Relaxed structures: I41/amd Sn(100) on Imm2 Cu2GeTe3(010)

4 cells of Sn(100) on 3 of Cu2GeTe3(010), with [010] along [001]; the film is strained by +0.9% and +0.8% in the plane and −1.2% along its normal. The learned potential PET-MAD placed the film on the substrate, for up to three pairs of terminations. DFT then relaxed up to 6 Å on each side of the interface, with the rest of the substrate held and the rest of the film rigid, and the same atoms of each slab alone.

The interface (Cu12Ge6Sn32Te18), relaxed in r2SCAN+rVV10:
68
Lattice="0 5.8861 0 -12.8396 0 0 0 0 35.84" pbc="T T F"
Te -10.706 4.366 7.028
Te -6.427 4.366 7.028
Te -2.147 4.366 7.028
Cu -8.565 5.487 7.707
Cu -4.285 5.487 7.707
Cu -0.005 5.487 7.707
Te -8.562 1.495 9.327
Te -4.283 1.495 9.327
Te -0.003 1.495 9.327
Ge -10.703 3.132 9.281
Ge -6.423 3.132 9.281
Ge -2.143 3.132 9.281
Cu -12.837 0.016 11.407
Cu -8.558 0.016 11.407
Cu -4.278 0.016 11.407
Te -10.698 4.535 11.483
Te -6.418 4.535 11.483
Te -2.139 4.535 11.483
Te -8.587 1.608 13.378
Te -4.278 1.607 13.383
Te -0.007 1.604 13.386
Cu -6.433 2.937 13.478
Cu -10.719 2.983 13.534
Cu -2.139 2.967 13.509
Ge -4.289 0.145 15.527
Ge -8.579 0.16 15.533
Ge -0.017 0.193 15.569
Te -6.426 4.385 15.586
Te -2.155 4.376 15.649
Te -10.73 4.409 15.677
Te -8.646 1.717 17.648
Te -4.327 1.5 17.742
Te -12.823 1.692 17.742
Cu -6.418 2.945 17.666
Cu -2.224 2.932 17.76
Cu -10.754 3.265 18.028
Sn -9.186 3.942 20.147
Sn -6.019 3.922 20.127
Sn -2.744 3.917 20.232
Sn -12.314 3.915 20.303
Sn -8.953 0.956 20.573
Sn -12.066 0.936 20.681
Sn -5.802 0.944 20.721
Sn -2.446 0.954 20.78
Sn -10.439 3.891 22.924
Sn -7.078 3.883 23.001
Sn -3.919 3.871 23.154
Sn -0.802 3.88 23.245
Sn -7.405 0.937 23.433
Sn -4.173 0.928 23.365
Sn -0.941 0.937 23.422
Sn -10.59 0.946 23.478
Sn -12.039 0.936 26.17
Sn -8.829 0.936 26.17
Sn -5.619 0.936 26.17
Sn -2.409 0.936 26.17
Sn -12.365 3.883 26.172
Sn -9.155 3.883 26.172
Sn -5.945 3.883 26.172
Sn -2.736 3.883 26.172
Sn -10.597 0.944 28.876
Sn -7.387 0.944 28.876
Sn -4.177 0.944 28.876
Sn -0.967 0.944 28.876
Sn -10.62 3.89 28.875
Sn -7.41 3.89 28.875
Sn -4.2 3.89 28.875
Sn -0.99 3.89 28.875

The strained slab of I41/amd Sn(100) alone (Sn32), relaxed in r2SCAN+rVV10:
32
Lattice="0 5.8861 0 -12.8396 0 0 0 0 21.6" pbc="T T F"
Sn -12.213 0.951 6.676
Sn -8.996 0.953 6.674
Sn -5.793 0.954 6.672
Sn -2.577 0.952 6.673
Sn -12.257 3.894 6.671
Sn -9.054 3.896 6.672
Sn -5.838 3.897 6.674
Sn -2.634 3.895 6.674
Sn -10.689 0.949 9.377
Sn -4.27 0.95 9.374
Sn -1.061 0.948 9.378
Sn -7.48 0.951 9.376
Sn -10.576 3.892 9.375
Sn -7.366 3.893 9.374
Sn -4.156 3.893 9.377
Sn -0.945 3.891 9.373
Sn -12.069 0.942 12.253
Sn -8.86 0.942 12.253
Sn -5.65 0.942 12.253
Sn -2.44 0.942 12.253
Sn -12.396 3.889 12.254
Sn -9.186 3.889 12.254
Sn -5.976 3.889 12.254
Sn -2.766 3.889 12.254
Sn -10.627 0.95 14.959
Sn -7.417 0.95 14.959
Sn -4.207 0.95 14.959
Sn -0.998 0.95 14.959
Sn -10.651 3.896 14.958
Sn -7.441 3.896 14.958
Sn -4.231 3.896 14.958
Sn -1.021 3.896 14.958
